Relaxed structures from a DFT study of one Co atom on free-standing monolayer h-BN with a 21.8° tilt boundary of pentagons and heptagons, with N-N bonds

They can include metastable forms and reference structures, such as a clean host or a free molecule. Learned potentials proposed many of the starting structures, and made any amorphous part.

A slab (B48CoN48, net moment 3 μB), relaxed in r2SCAN+rVV10:
97
Lattice="13.253 0 0 0 19.338 0 0 0 14" pbc="T T F"
N 2.384 8.496 4.989
N 8.992 8.498 4.981
B 0.985 8.844 5.022
B 9.827 9.673 5.021
B 0.985 10.503 5.021
N 8.992 10.847 4.973
N 2.384 10.85 4.989
B 7.596 8.842 5.06
B 3.214 9.673 5.055
B 7.595 10.504 5.054
N 11.273 9.673 5.213
N 13.235 7.876 5.304
B 11.822 8.257 5.33
N 4.653 9.673 5.286
B 11.821 11.09 5.323
N 13.235 11.471 5.301
B 9.48 12.109 5.344
B 2.865 7.245 5.411
B 9.481 7.238 5.361
N 6.605 7.869 5.366
B 5.198 8.258 5.41
B 5.197 11.088 5.406
N 6.604 11.477 5.356
B 2.864 12.101 5.41
N 10.912 7.104 5.492
N 10.911 12.244 5.476
N 8.509 6.204 5.628
B 0.468 6.522 5.585
B 7.089 6.507 5.623
N 4.291 7.111 5.588
N 4.29 12.235 5.586
B 0.467 12.826 5.58
B 7.087 12.84 5.609
N 8.507 13.144 5.607
N 1.89 6.216 5.668
N 1.888 13.131 5.668
N 12.784 5.464 5.828
B 11.374 5.758 5.77
B 11.373 13.591 5.75
N 12.783 13.885 5.817
N 6.161 5.447 5.918
B 4.756 5.766 5.879
B 4.753 13.58 5.877
N 6.159 13.899 5.907
B 8.984 14.46 5.935
N 10.42 4.687 6.015
B 8.987 4.889 5.96
N 10.418 14.662 5.987
N 3.804 4.704 6.137
B 2.367 4.912 6.055
B 2.365 14.435 6.059
N 3.802 14.641 6.141
N 8.046 3.815 6.223
B 0.002 4.146 6.183
B 6.632 4.101 6.207
B 0 15.203 6.177
B 6.629 15.246 6.195
N 8.042 15.533 6.198
N 1.409 3.857 6.328
N 1.407 15.489 6.335
B 10.896 3.395 6.43
B 10.893 15.954 6.405
N 5.701 3.036 6.506
N 12.316 3.111 6.483
B 4.283 3.39 6.488
B 4.28 15.954 6.495
N 12.312 16.238 6.467
N 5.699 16.309 6.505
B 8.527 2.492 6.58
B 8.523 16.855 6.558
B 6.205 1.662 6.744
B 1.862 2.533 6.711
B 1.859 16.811 6.727
N 9.94 16.982 6.748
B 6.203 17.683 6.742
N 7.628 1.341 6.761
N 3.296 2.398 6.817
N 9.945 2.363 6.775
N 3.293 16.945 6.834
N 7.626 18.006 6.752
B 8.245 0.003 7
N 5.164 0.717 6.997
N 0.921 1.404 6.976
N 0.915 17.943 6.995
N 5.164 18.627 7.003
B 1.482 0.005 7.095
B 3.785 1.108 7.058
B 12.783 1.885 7.112
B 12.773 17.459 7.113
B 3.784 18.236 7.068
N 2.911 0.004 7.214
B 10.448 1.201 7.441
B 10.439 18.132 7.435
N 9.627 0 7.47
N 11.806 1.252 7.931
N 11.787 18.07 7.941
Co 12.344 19.33 9.027
